Relaxed structures from a DFT study of these cases:
- a regular Si-Si bond with added 2 F near the interface of SiO2 on Si(001) (model 2)
- a regular Si-Si bond near the interface of SiO2 on Si(001) (model 2)

They can include metastable forms and reference structures, such as a clean host or a free molecule. Learned potentials proposed many of the starting structures, and made any amorphous part.

A periodic cell (F2H6O84Si167, charge +2), relaxed in r2SCAN:
259
Lattice="12.1738 0 0 0 12.1738 0 0.0833 -0.0539 29.9199" pbc="T T T"
H 12.116 8.173 0.054
Si 9.06 6.964 0.225
Si 7.027 10.758 0.528
Si 4.088 5.243 0.662
O 7.84 7.95 0.661
Si 0.926 0.415 0.812
O 8.582 5.595 0.947
O 3.823 6.791 1.05
H 3.518 1.229 1.108
Si 10.052 3.015 1.081
Si 11.156 7.762 1.093
O 2.033 11.427 1.138
Si 4.902 1.761 1.207
Si 0.014 4.104 1.209
Si 10.901 11.652 1.25
Si 7.299 8.855 1.931
O 2.965 9.098 1.882
Si 6.138 0.057 2.2
Si 8.718 4.589 2.227
Si 1.118 2.339 2.29
Si 4.72 3.756 2.364
Si 3.517 7.646 2.403
Si 2.499 10.565 2.444
Si 9.907 1.156 2.473
Si 12.037 6.068 2.461
Si 10.979 9.664 2.457
Si 6.721 4.268 3.526
Si 5.569 7.996 3.488
Si 7.916 0.663 3.624
Si 9.016 9.192 3.61
Si 4.343 11.495 3.599
Si 2.941 3.001 3.67
Si 1.776 6.674 3.697
Si 10.257 5.455 3.817
Si 0.619 10.226 3.817
Si 11.633 1.814 3.866
Si 6.109 6.123 4.88
Si 3.66 1.157 4.961
Si 7.291 2.475 4.981
Si 2.372 4.833 5.038
Si 9.617 7.351 5.031
Si 4.918 9.706 4.996
Si 8.472 10.995 5.005
Si 0.032 12.106 5.117
Si 10.954 3.652 5.151
Si 1.197 8.429 5.153
Si 5.467 1.822 6.335
Si 4.27 5.474 6.289
Si 1.879 0.559 6.404
Si 9.093 3.029 6.417
Si 7.835 6.7 6.389
Si 11.477 7.888 6.418
Si 3.079 9.091 6.379
Si 6.682 10.351 6.385
Si 10.316 11.54 6.387
Si 0.599 4.268 6.474
Si 6.069 -0.001 7.718
Si 4.857 3.652 7.696
Si 8.479 4.87 7.75
Si 3.648 7.267 7.716
Si 9.72 1.186 7.752
Si 1.231 2.393 7.755
Si 12.118 6.089 7.8
Si 7.256 8.525 7.752
Si 10.915 9.731 7.764
Si 2.464 10.91 7.756
Si 7.897 0.559 9.085
Si 11.569 1.774 9.105
Si 3.045 3.031 9.098
Si 6.663 4.238 9.101
Si 10.299 5.456 9.139
Si 1.806 6.716 9.101
Si 5.426 7.915 9.098
Si 9.088 9.115 9.107
Si 0.599 10.337 9.094
Si 4.267 11.564 9.106
Si 7.255 2.362 10.424
Si 10.923 3.594 10.448
Si 2.412 4.872 10.429
Si 6.05 6.095 10.432
Si 3.635 1.194 10.476
Si 9.709 7.314 10.473
Si 1.2 8.541 10.482
Si 4.845 9.744 10.473
Si 8.509 10.93 10.482
Si 12.188 12.135 10.501
Si 5.462 1.758 11.832
Si 9.087 2.915 11.762
Si 0.584 4.244 11.775
Si 4.237 5.473 11.788
Si 7.865 6.721 11.789
Si 11.53 7.94 11.842
Si 3.006 9.205 11.844
Si 6.673 10.347 11.829
Si 10.356 11.499 11.85
Si 1.837 0.582 11.887
Si 8.388 4.781 12.978
Si 4.857 3.622 13.121
Si 12.095 6.062 13.112
Si 3.648 7.346 13.09
Si 9.695 1.119 13.189
Si 1.211 2.459 13.163
Si 7.317 8.558 13.211
Si 6.011 12.101 13.248
Si 10.986 9.727 13.315
Si 2.428 10.961 13.357
Si 10.175 5.361 14.311
Si 1.786 6.73 14.366
Si 11.543 1.827 14.466
Si 3.078 3.003 14.508
Si 6.675 4.22 14.473
Si 5.455 7.945 14.492
Si 7.861 0.48 14.555
Si 9.118 9.274 14.698
Si 0.58 10.425 14.783
Si 4.267 11.501 14.773
Si 9.093 7.075 15.443
Si 2.742 5.044 15.63
Si 10.683 3.59 15.747
Si 7.327 2.384 15.768
Si 6.227 6.138 15.753
Si 1.402 8.454 15.92
Si 3.652 1.273 16.011
Si 12.113 0.214 16.081
Si 4.946 9.582 16.134
Si 8.473 11.031 16.2
O 7.774 6.643 16.294
O 11.852 4.228 16.721
F 10.71 6.74 16.913
Si 4.287 6.018 17.12
Si 5.582 1.958 17.192
Si 9.169 2.57 17.201
Si 1.179 4.466 17.184
Si 10.06 0.312 17.31
Si 3.364 8.251 17.339
Si 1.813 0.852 17.419
Si 12.1 7.465 17.375
Si 6.81 9.958 17.582
O 5.509 3.364 18.024
F 0.73 6.102 18.038
H 2.165 11.819 18.21
O 6.049 0.835 18.258
O 8.963 3.387 18.624
Si 1.749 2.876 18.747
O 11.631 8.235 18.66
Si 4.466 4.337 18.779
O 2.997 8.517 18.916
Si 6.036 11.605 19.052
O 3.222 3.381 19.229
O 9.985 10.165 19.179
O 9.032 7.81 19.306
Si 7.476 8.395 19.346
O 6.394 7.182 19.521
Si 10.49 11.683 19.463
Si 10.375 8.675 19.604
O 4.534 11.374 19.619
O 12.07 11.733 19.865
O 0.696 2.991 19.953
O 5.105 4.954 20.113
Si 8.907 3.198 20.245
O 7.065 11.696 20.296
Si 2.994 8.322 20.54
O 7.923 1.965 20.575
H 7.39 9.216 20.572
O 9.64 0.016 20.74
O 10.4 2.831 20.741
Si 5.523 6.412 20.679
O 2.338 0.026 20.803
O 8.339 4.492 21.036
O 4.163 7.264 20.957
O 1.504 7.88 20.992
Si 3.676 11.284 20.992
Si 8.114 0.449 21.103
O 11.031 8.664 21.058
Si 11.923 2.736 21.245
O 3.291 9.737 21.231
Si 0.767 12.091 21.206
O 0.17 1.288 21.815
O 11.755 6.359 21.825
Si 0.089 7.89 21.799
O 6.444 6.073 21.963
O 4.578 11.756 22.227
O 0.672 10.923 22.282
O 12.166 3.819 22.386
Si 7.415 4.815 22.354
H 7.903 0.319 22.542
O 6.598 3.471 22.755
Si 12.013 5.291 23.007
O 0.183 8.609 23.248
O 8.309 5.231 23.632
Si 0.08 10.199 23.594
O 5.012 1.599 23.747
O 1.207 5.755 23.7
Si 4.632 0.037 23.781
O 10.739 10.734 23.785
Si 6.156 2.668 24.102
O 10.854 5.388 24.103
O 3.174 11.946 24.427
O 5.744 11.407 24.611
O 9.632 3.188 24.74
Si 9.479 4.803 24.677
O 7.4 1.876 24.784
O 8.234 10.658 24.766
O 6.358 8.884 24.945
O 0.996 10.534 24.883
O 3.278 5.203 25.009
O 5.64 6.356 24.952
Si 9.756 11.1 25.026
O 5.543 3.748 25.119
O 9.715 0.545 25.214
Si 1.695 5.389 25.189
Si 6.755 10.398 25.346
Si 8.891 1.925 25.432
Si 4.781 5.103 25.513
Si 2.425 11.005 25.505
O 1.003 3.966 25.591
Si 6.077 7.608 25.879
O 3.344 9.726 25.869
O 9.23 5.44 26.136
O 1.309 6.611 26.183
O 10.334 10.182 26.219
O 2.931 2.467 26.576
O 7.403 7.248 26.728
O 0.468 1.547 26.802
Si 1.388 2.906 26.765
O 4.878 7.917 26.916
O 2.186 11.767 26.905
O 8.783 2.232 27.011
O 6.688 10.548 26.974
O 4.753 5.183 27.128
H 3.633 2.655 27.209
Si 8.288 6.03 27.309
Si 3.75 9.003 27.273
O 12.035 8.496 27.483
Si 1.112 7.429 27.573
Si 11.15 9.87 27.569
Si 0.918 0.233 27.672
O 7.317 4.822 27.8
O 2.443 8.3 27.908
O 12.032 11.202 27.853
O 5.434 2.929 28.085
O 1.114 3.695 28.133
Si 5.778 4.52 28.17
O 5.505 0.302 28.252
O 4.43 10.057 28.312
Si 5.839 10.876 28.346
O 9.288 0.149 28.479
Si 8.88 1.718 28.524
O 9.165 6.607 28.544
O 0.936 6.284 28.725
O 10.019 9.785 28.755
Si 5.867 1.678 29.032
O 1.269 0.76 29.168
O 7.461 1.816 29.288
Si 1.306 4.787 29.284
O 9.88 2.645 29.394
O 5.487 5.13 29.63
Si 9.396 11.092 29.567
O 2.877 4.695 29.738

A periodic cell (F2H6O84Si167), relaxed in r2SCAN:
259
Lattice="12.1738 0 0 0 12.1738 0 0.0833 -0.0539 29.9199" pbc="T T T"
H 12.115 8.18 0.058
Si 9.063 6.95 0.199
Si 7.032 10.752 0.536
Si 4.1 5.238 0.658
O 7.843 7.933 0.651
Si 0.925 0.414 0.826
O 8.595 5.574 0.915
O 3.829 6.784 1.05
H 3.523 1.228 1.084
Si 10.059 3.011 1.093
Si 11.153 7.756 1.089
O 2.03 11.419 1.14
Si 4.907 1.758 1.205
Si 0.021 4.099 1.223
Si 10.9 11.648 1.26
Si 7.303 8.838 1.929
O 2.963 9.09 1.879
Si 6.133 0.05 2.207
Si 8.719 4.59 2.22
Si 1.119 2.333 2.307
Si 4.721 3.75 2.365
Si 3.517 7.639 2.406
Si 2.495 10.556 2.449
Si 9.901 1.15 2.48
Si 12.036 6.067 2.464
Si 10.974 9.655 2.461
Si 6.722 4.265 3.527
Si 5.568 7.99 3.494
Si 7.909 0.658 3.634
Si 9.012 9.183 3.615
Si 4.335 11.488 3.607
Si 2.944 2.997 3.68
Si 1.776 6.668 3.703
Si 10.251 5.454 3.816
Si 0.616 10.216 3.823
Si 11.624 1.809 3.875
Si 6.103 6.113 4.89
Si 3.654 1.15 4.973
Si 7.283 2.471 4.99
Si 2.367 4.827 5.048
Si 9.611 7.342 5.04
Si 4.914 9.701 5.007
Si 8.465 10.986 5.013
Si 0.021 12.099 5.123
Si 10.943 3.65 5.156
Si 1.194 8.419 5.162
Si 5.46 1.817 6.349
Si 4.263 5.463 6.307
Si 1.864 0.552 6.411
Si 9.085 3.025 6.427
Si 7.827 6.689 6.398
Si 11.473 7.876 6.426
Si 3.075 9.078 6.394
Si 6.678 10.346 6.399
Si 10.308 11.532 6.398
Si 0.59 4.258 6.482
Si 6.068 -0.003 7.736
Si 4.842 3.64 7.72
Si 3.644 7.254 7.74
Si 9.715 1.184 7.763
Si 1.218 2.384 7.77
Si 8.467 4.861 7.766
Si 12.11 6.075 7.811
Si 7.243 8.512 7.761
Si 10.903 9.716 7.77
Si 2.443 10.901 7.758
Si 7.898 0.568 9.108
Si 11.559 1.767 9.129
Si 3.024 3.019 9.127
Si 6.649 4.232 9.121
Si 1.796 6.699 9.118
Si 5.426 7.899 9.126
Si 9.076 9.096 9.111
Si 0.582 10.316 9.104
Si 4.248 11.552 9.098
Si 10.291 5.442 9.153
Si 3.623 1.164 10.486
Si 7.262 2.376 10.461
Si 10.92 3.59 10.479
Si 2.39 4.861 10.465
Si 6.048 6.077 10.473
Si 9.695 7.297 10.482
Si 1.173 8.519 10.499
Si 4.81 9.742 10.47
Si 8.495 10.916 10.476
Si 12.165 12.111 10.513
Si 5.449 1.755 11.837
Si 9.088 2.948 11.818
Si 0.562 4.251 11.83
Si 4.218 5.469 11.821
Si 7.873 6.702 11.826
Si 6.637 10.361 11.798
Si 1.826 0.526 11.895
Si 11.505 7.909 11.861
Si 2.983 9.175 11.855
Si 10.334 11.459 11.861
Si 1.223 2.415 13.143
Si 4.851 3.61 13.133
Si 8.472 4.819 13.099
Si 3.59 7.328 13.134
Si 7.266 8.581 13.145
Si 9.669 1.089 13.182
Si 12.061 6.071 13.194
Si 6.004 12.105 13.247
Si 10.943 9.68 13.336
Si 2.389 10.895 13.391
Si 11.562 1.718 14.405
Si 5.439 7.944 14.447
Si 3.066 3.001 14.503
Si 6.679 4.214 14.469
Si 10.216 5.405 14.537
Si 1.747 6.735 14.453
Si 7.839 0.492 14.59
Si 9.023 9.174 14.621
Si 0.553 10.279 14.841
Si 4.262 11.477 14.752
Si 10.908 3.495 15.728
Si 2.512 4.943 15.69
Si 6.157 6.128 15.71
Si 7.376 2.43 15.824
Si 9.106 7.114 15.756
Si 12.139 0.118 16.015
Si 3.667 1.252 15.976
Si 1.306 8.353 16.134
Si 4.959 9.568 16.099
Si 8.486 10.968 16.147
O 7.644 6.614 16.324
Si 0.566 4.324 16.862
Si 4.175 6.019 17.034
F 9.888 7.502 17.097
Si 10.098 0.244 17.235
Si 5.577 1.971 17.198
Si 9.319 2.543 17.18
Si 3.381 8.295 17.327
Si 1.8 0.845 17.351
O 11.885 5.657 17.366
Si 6.808 9.937 17.558
Si 0.311 7.063 17.875
O 5.332 3.314 18.087
O 6.117 0.843 18.232
H 2.169 11.858 18.202
Si 1.472 2.942 18.49
O 9.125 3.297 18.646
Si 4.272 4.384 18.686
F 1.601 6.539 18.702
O 3.182 8.69 18.922
O 10.377 10.02 18.917
O 2.9 3.567 18.99
O 11.508 7.65 18.986
Si 6.052 11.603 19.003
Si 10.622 11.57 19.336
Si 7.322 8.403 19.421
O 6.358 7.074 19.488
O 4.554 11.457 19.608
O 8.898 7.998 19.653
Si 10.403 8.595 19.664
O 0.498 2.918 19.782
O 12.155 11.787 19.86
O 4.866 4.943 20.082
Si 8.933 3.121 20.25
O 7.076 11.624 20.261
O 7.991 1.847 20.533
Si 3.054 8.419 20.525
Si 5.427 6.355 20.631
H 6.921 9.197 20.602
O 9.67 11.965 20.593
O 2.395 0.076 20.84
Si 8.197 0.32 21.02
O 10.352 2.812 20.95
O 8.262 4.413 20.967
O 4.151 7.303 20.979
O 1.537 8.082 20.99
Si 3.738 11.346 20.995
O 11.046 8.841 21.128
Si 0.819 -0.016 21.208
Si 11.937 2.769 21.202
O 3.403 9.8 21.28
O 0.248 1.361 21.83
O 11.81 6.488 21.813
Si 0.124 8.029 21.787
O 6.351 5.965 21.913
O 0.128 3.933 22.238
O 4.642 11.842 22.233
Si 7.366 4.75 22.289
O 0.702 11.013 22.317
H 8.053 0.19 22.471
O 6.591 3.393 22.739
Si 12.046 5.358 22.929
O 0.237 8.68 23.276
O 8.271 5.192 23.563
Si 0.099 10.265 23.601
O 1.191 5.802 23.728
Si 4.641 0.057 23.795
O 10.747 10.776 23.793
O 4.972 1.627 23.855
O 10.831 5.356 23.98
Si 6.158 2.667 24.122
O 3.182 11.929 24.426
Si 9.463 4.803 24.596
O 5.752 11.431 24.637
O 9.624 3.192 24.73
O 7.394 1.872 24.818
O 8.243 10.665 24.786
O 5.599 6.399 24.944
O 6.351 8.909 24.95
O 0.977 10.596 24.926
O 3.268 5.176 25.013
Si 9.766 11.115 25.033
O 5.592 3.799 25.115
O 9.717 0.556 25.245
Si 1.687 5.393 25.193
Si 8.893 1.938 25.44
Si 6.762 10.416 25.356
Si 4.778 5.123 25.504
Si 2.425 11.023 25.52
O 0.987 3.973 25.596
Si 6.065 7.631 25.877
O 3.323 9.729 25.892
O 9.22 5.469 26.056
O 1.332 6.605 26.215
O 10.346 10.189 26.224
O 2.925 2.484 26.589
O 7.398 7.254 26.709
O 0.469 1.553 26.814
Si 1.38 2.918 26.77
O 4.886 7.941 26.938
O 2.212 11.794 26.923
O 8.806 2.256 27.02
O 6.697 10.549 26.989
O 4.756 5.198 27.121
H 3.629 2.68 27.216
Si 8.297 6.033 27.261
Si 3.749 9.018 27.293
O 12.046 8.499 27.492
Si 1.124 7.431 27.595
Si 11.163 9.876 27.571
Si 0.931 0.242 27.683
O 7.326 4.827 27.765
O 2.451 8.305 27.939
O 12.053 11.203 27.858
O 5.443 2.938 28.077
O 1.102 3.707 28.138
Si 5.789 4.53 28.154
O 5.524 0.312 28.253
O 4.43 10.079 28.325
Si 5.849 10.885 28.357
O 9.288 0.156 28.484
Si 8.892 1.728 28.529
O 9.168 6.6 28.511
O 0.941 6.29 28.75
O 10.029 9.793 28.754
Si 5.877 1.691 29.033
O 1.268 0.769 29.182
O 7.471 1.837 29.287
Si 1.311 4.787 29.299
O 9.896 2.645 29.402
O 5.499 5.133 29.618
Si 9.402 11.096 29.572
O 2.889 4.692 29.728

A periodic cell (F2H6O84Si167), relaxed in r2SCAN:
259
Lattice="12.1738 0 0 0 12.1738 0 0.0833 -0.0539 29.9199" pbc="T T T"
H 12.114 8.172 0.057
Si 9.065 6.949 0.213
Si 7.031 10.747 0.536
Si 4.102 5.237 0.665
O 7.845 7.932 0.659
Si 0.931 0.408 0.817
O 8.594 5.573 0.927
H 3.525 1.229 1.095
Si 10.059 3.007 1.09
O 3.836 6.785 1.054
Si 11.157 7.752 1.096
O 2.037 11.416 1.14
Si 4.91 1.757 1.21
Si 0.022 4.096 1.22
Si 10.906 11.643 1.257
Si 7.305 8.84 1.935
O 2.969 9.09 1.883
Si 6.138 0.049 2.208
Si 8.724 4.585 2.228
Si 1.125 2.33 2.3
Si 4.728 3.75 2.37
Si 3.523 7.639 2.411
Si 9.909 1.147 2.478
Si 12.042 6.062 2.467
Si 10.982 9.654 2.463
Si 2.501 10.556 2.452
Si 6.728 4.267 3.535
Si 5.573 7.992 3.498
Si 7.916 0.659 3.633
Si 9.018 9.185 3.617
Si 4.342 11.489 3.61
Si 2.948 2.997 3.681
Si 1.781 6.667 3.707
Si 10.259 5.452 3.821
Si 0.623 10.217 3.826
Si 11.634 1.806 3.873
Si 6.113 6.121 4.896
Si 3.663 1.153 4.976
Si 7.294 2.472 4.992
Si 9.619 7.345 5.04
Si 4.92 9.703 5.009
Si 8.474 10.991 5.013
Si 2.374 4.827 5.053
Si 0.032 12.099 5.126
Si 10.954 3.647 5.157
Si 1.2 8.421 5.164
Si 4.272 5.473 6.307
Si 1.876 0.553 6.416
Si 5.471 1.821 6.351
Si 9.097 3.025 6.43
Si 7.839 6.699 6.405
Si 11.478 7.882 6.43
Si 3.08 9.083 6.395
Si 6.686 10.349 6.397
Si 10.315 11.537 6.399
Si 0.597 4.258 6.488
Si 6.079 -0.004 7.734
Si 4.858 3.652 7.715
Si 3.653 7.265 7.743
Si 9.724 1.185 7.769
Si 1.224 2.382 7.775
Si 8.483 4.867 7.764
Si 12.117 6.082 7.813
Si 7.261 8.527 7.77
Si 10.906 9.724 7.775
Si 2.454 10.903 7.766
Si 7.907 0.556 9.11
Si 11.565 1.767 9.141
Si 3.037 3.035 9.114
Si 6.669 4.235 9.117
Si 1.8 6.715 9.118
Si 5.44 7.911 9.124
Si 9.089 9.115 9.135
Si 0.582 10.332 9.106
Si 4.266 11.554 9.102
Si 10.299 5.455 9.159
Si 7.268 2.364 10.445
Si 3.636 1.183 10.465
Si 10.928 3.601 10.478
Si 2.396 4.873 10.454
Si 6.075 6.088 10.459
Si 9.705 7.309 10.498
Si 1.171 8.539 10.496
Si 4.848 9.751 10.484
Si 8.521 10.934 10.52
Si 12.165 12.112 10.537
Si 5.459 1.744 11.824
Si 9.093 2.927 11.795
Si 0.566 4.281 11.829
Si 4.242 5.473 11.785
Si 7.882 6.71 11.841
Si 2.99 9.208 11.825
Si 6.677 10.345 11.848
Si 1.84 0.573 11.873
Si 11.509 7.94 11.878
Si 10.353 11.473 11.938
Si 1.22 2.448 13.142
Si 4.843 3.6 13.097
Si 8.432 4.775 13.052
Si 3.603 7.343 13.062
Si 9.711 1.145 13.239
Si 12.044 6.093 13.195
Si 7.314 8.566 13.223
Si 2.432 10.96 13.342
Si 6.035 12.115 13.263
Si 10.936 9.668 13.414
Si 6.65 4.185 14.444
Si 1.786 6.767 14.393
Si 5.407 7.955 14.423
Si 11.588 1.849 14.493
Si 3.068 3.017 14.48
Si 10.14 5.395 14.471
Si 7.867 0.517 14.609
Si 9.048 9.1 14.798
Si 0.626 10.377 14.785
Si 4.285 11.492 14.762
Si 6.043 6.094 15.645
Si 2.509 4.965 15.652
Si 7.387 2.448 15.846
Si 10.951 3.668 15.837
Si 9.024 6.934 15.892
F 11.229 7.552 15.922
Si 12.17 0.18 16.032
Si 3.68 1.283 15.961
Si 1.609 8.528 15.981
Si 5.039 9.586 16.116
Si 8.528 11.012 16.179
O 7.469 6.598 16.301
Si 0.645 4.52 16.978
Si 4.139 5.988 17.026
Si 5.574 1.983 17.205
Si 9.336 2.623 17.196
Si 12.184 7.498 17.245
Si 10.127 0.311 17.258
Si 3.497 8.281 17.326
Si 1.82 0.92 17.354
F 9.612 6.603 17.358
Si 6.868 9.972 17.574
O 0.258 5.97 17.7
O 5.321 3.315 18.106
O 6.044 0.838 18.25
H 2.183 11.957 18.239
O 11.416 8.244 18.424
Si 1.482 3.002 18.518
O 9.109 3.363 18.664
Si 4.283 4.395 18.717
O 3.128 8.561 18.911
Si 6.058 11.603 19.029
O 2.903 3.61 19.073
O 9.941 10.209 19.188
Si 7.373 8.403 19.398
Si 10.516 11.703 19.419
O 6.356 7.12 19.507
O 8.931 7.899 19.541
Si 10.339 8.695 19.528
O 4.564 11.366 19.627
O 0.478 2.925 19.788
O 12.089 11.725 19.866
O 4.911 4.966 20.091
Si 8.911 3.212 20.266
O 7.091 11.706 20.279
Si 3.033 8.352 20.518
O 7.896 1.991 20.552
H 7.077 9.221 20.597
O 9.673 0.1 20.683
Si 5.455 6.379 20.655
O 2.363 0.053 20.802
O 1.541 7.88 20.931
O 11.126 8.702 20.926
O 10.329 2.886 20.965
O 8.276 4.511 20.999
O 4.175 7.31 21.016
Si 3.689 11.296 20.981
Si 8.138 0.476 21.058
Si 11.913 2.76 21.207
O 3.272 9.764 21.248
Si 0.787 12.128 21.184
Si 0.121 7.914 21.712
O 0.202 1.329 21.795
O 11.765 6.393 21.8
O 6.356 6.007 21.953
O 4.59 11.764 22.229
O 0.148 3.868 22.289
Si 7.374 4.795 22.328
O 0.692 10.992 22.302
H 7.954 0.336 22.504
O 6.606 3.428 22.763
Si 12.041 5.303 22.948
O 0.199 8.633 23.172
O 8.275 5.224 23.609
Si 0.09 10.207 23.56
O 1.186 5.793 23.722
Si 4.625 0.028 23.779
O 4.988 1.594 23.785
O 10.742 10.723 23.782
O 10.843 5.319 24.015
Si 6.148 2.652 24.111
O 3.169 11.922 24.428
Si 9.465 4.788 24.625
O 5.739 11.405 24.621
O 9.6 3.174 24.727
O 7.374 1.854 24.823
O 8.234 10.644 24.767
O 6.349 8.884 24.949
O 0.989 10.502 24.881
O 3.265 5.198 25.018
O 5.623 6.361 24.955
Si 9.758 11.089 25.017
O 5.539 3.752 25.116
O 9.707 0.533 25.218
Si 1.681 5.395 25.192
Si 6.754 10.397 25.345
Si 8.879 1.912 25.433
Si 4.772 5.102 25.509
Si 2.413 10.983 25.497
O 0.997 3.969 25.599
Si 6.074 7.607 25.88
O 3.338 9.71 25.878
O 9.239 5.445 26.091
O 1.311 6.608 26.205
O 10.332 10.174 26.219
O 2.925 2.454 26.589
O 7.41 7.243 26.713
O 0.467 1.548 26.81
Si 1.386 2.908 26.77
O 4.888 7.918 26.934
O 2.174 11.754 26.896
O 8.804 2.227 27.015
O 6.693 10.543 26.977
O 4.75 5.178 27.126
H 3.636 2.677 27.2
Si 8.301 6.021 27.278
Si 3.754 9.001 27.284
O 12.041 8.498 27.495
Si 1.117 7.428 27.591
Si 11.147 9.869 27.569
Si 0.918 0.229 27.672
O 7.322 4.817 27.771
O 2.45 8.297 27.927
O 12.023 11.205 27.852
O 5.442 2.927 28.082
O 1.118 3.698 28.14
Si 5.786 4.518 28.161
O 5.52 0.301 28.254
O 4.433 10.063 28.315
Si 5.849 10.874 28.351
O 9.287 0.144 28.488
Si 8.89 1.716 28.529
O 9.168 6.593 28.526
O 0.941 6.283 28.742
O 10.017 9.781 28.754
Si 5.875 1.679 29.036
O 1.275 0.748 29.169
O 7.469 1.826 29.287
Si 1.314 4.783 29.298
O 9.892 2.639 29.398
O 5.498 5.128 29.622
Si 9.399 11.087 29.577
O 2.889 4.694 29.737
